Relaxed structures: Be2SSe

Hydrostatic pressure was applied to Be2SSe. The atoms and the lattice relaxed at each pressure.

Be2SSe (P-4m2), relaxed in SOGGA (VASP):
{"group": "P-4m2", "cell": {"a": 3.519, "c": 4.971}, "sites": [["Be", "2g", 0, 0.5, 0.2642], ["S", "1c", 0.5, 0.5, 0.5], ["Se", "1a", 0, 0, 0]]}

Be2SSe (P-4m2), at 1.5 GPa, relaxed in r2SCAN (VASP):
{"group": "P-4m2", "cell": {"a": 3.531, "c": 4.99}, "sites": [["Be", "2g", 0, 0.5, 0.2636], ["S", "1c", 0.5, 0.5, 0.5], ["Se", "1a", 0, 0, 0]]}

Be2SSe (P-4m2), at 1.5 GPa, relaxed in PBEsol (Quantum ESPRESSO):
{"group": "P-4m2", "cell": {"a": 3.505, "c": 4.953}, "sites": [["Be", "2g", 0, 0.5, 0.2642], ["S", "1c", 0.5, 0.5, 0.5], ["Se", "1a", 0, 0, 0]]}

Be2SSe (P-4m2), at 1.5 GPa, relaxed in SOGGA (VASP):
{"group": "P-4m2", "cell": {"a": 3.499, "c": 4.943}, "sites": [["Be", "2g", 0, 0.5, 0.2644], ["S", "1c", 0.5, 0.5, 0.5], ["Se", "1a", 0, 0, 0]]}

Be2SSe (P-4m2), at 1.5 GPa, relaxed in SCAN (GPAW):
{"group": "P-4m2", "cell": {"a": 3.526, "c": 4.983}, "sites": [["Be", "2g", 0, 0.5, 0.2637], ["S", "1c", 0.5, 0.5, 0.5], ["Se", "1a", 0, 0, 0]]}

Be2SSe (P-4m2), at 1.5 GPa, relaxed in HSE06 (VASP):
{"group": "P-4m2", "cell": {"a": 3.516, "c": 4.968}, "sites": [["Be", "2g", 0, 0.5, 0.2637], ["S", "1c", 0.5, 0.5, 0.5], ["Se", "1a", 0, 0, 0]]}

Be2SSe (P-4m2), at 3 GPa, relaxed in r2SCAN (VASP):
{"group": "P-4m2", "cell": {"a": 3.513, "c": 4.964}, "sites": [["Be", "2g", 0, 0.5, 0.2637], ["S", "1c", 0.5, 0.5, 0.5], ["Se", "1a", 0, 0, 0]]}

Be2SSe (P-4m2), at 3 GPa, relaxed in PBEsol (Quantum ESPRESSO):
{"group": "P-4m2", "cell": {"a": 3.487, "c": 4.927}, "sites": [["Be", "2g", 0, 0.5, 0.2644], ["S", "1c", 0.5, 0.5, 0.5], ["Se", "1a", 0, 0, 0]]}

Be2SSe (P-4m2), at 3 GPa, relaxed in SOGGA (VASP):
{"group": "P-4m2", "cell": {"a": 3.482, "c": 4.918}, "sites": [["Be", "2g", 0, 0.5, 0.2645], ["S", "1c", 0.5, 0.5, 0.5], ["Se", "1a", 0, 0, 0]]}

Be2SSe (P-4m2), at 3 GPa, relaxed in SCAN (GPAW):
{"group": "P-4m2", "cell": {"a": 3.508, "c": 4.957}, "sites": [["Be", "2g", 0, 0.5, 0.2638], ["S", "1c", 0.5, 0.5, 0.5], ["Se", "1a", 0, 0, 0]]}

Be2SSe (P-4m2), at 3 GPa, relaxed in HSE06 (VASP):
{"group": "P-4m2", "cell": {"a": 3.498, "c": 4.942}, "sites": [["Be", "2g", 0, 0.5, 0.2638], ["S", "1c", 0.5, 0.5, 0.5], ["Se", "1a", 0, 0, 0]]}

Be2SSe (P-4m2), at 4.5 GPa, relaxed in r2SCAN (VASP):
{"group": "P-4m2", "cell": {"a": 3.496, "c": 4.939}, "sites": [["Be", "2g", 0, 0.5, 0.2638], ["S", "1c", 0.5, 0.5, 0.5], ["Se", "1a", 0, 0, 0]]}

Be2SSe (P-4m2), at 4.5 GPa, relaxed in PBEsol (Quantum ESPRESSO):
{"group": "P-4m2", "cell": {"a": 3.47, "c": 4.902}, "sites": [["Be", "2g", 0, 0.5, 0.2645], ["S", "1c", 0.5, 0.5, 0.5], ["Se", "1a", 0, 0, 0]]}

Be2SSe (P-4m2), at 4.5 GPa, relaxed in SOGGA (VASP):
{"group": "P-4m2", "cell": {"a": 3.465, "c": 4.894}, "sites": [["Be", "2g", 0, 0.5, 0.2646], ["S", "1c", 0.5, 0.5, 0.5], ["Se", "1a", 0, 0, 0]]}

Be2SSe (P-4m2), at 4.5 GPa, relaxed in SCAN (GPAW):
{"group": "P-4m2", "cell": {"a": 3.491, "c": 4.932}, "sites": [["Be", "2g", 0, 0.5, 0.2639], ["S", "1c", 0.5, 0.5, 0.5], ["Se", "1a", 0, 0, 0]]}

Be2SSe (P-4m2), at 4.5 GPa, relaxed in HSE06 (VASP):
{"group": "P-4m2", "cell": {"a": 3.481, "c": 4.918}, "sites": [["Be", "2g", 0, 0.5, 0.2639], ["S", "1c", 0.5, 0.5, 0.5], ["Se", "1a", 0, 0, 0]]}
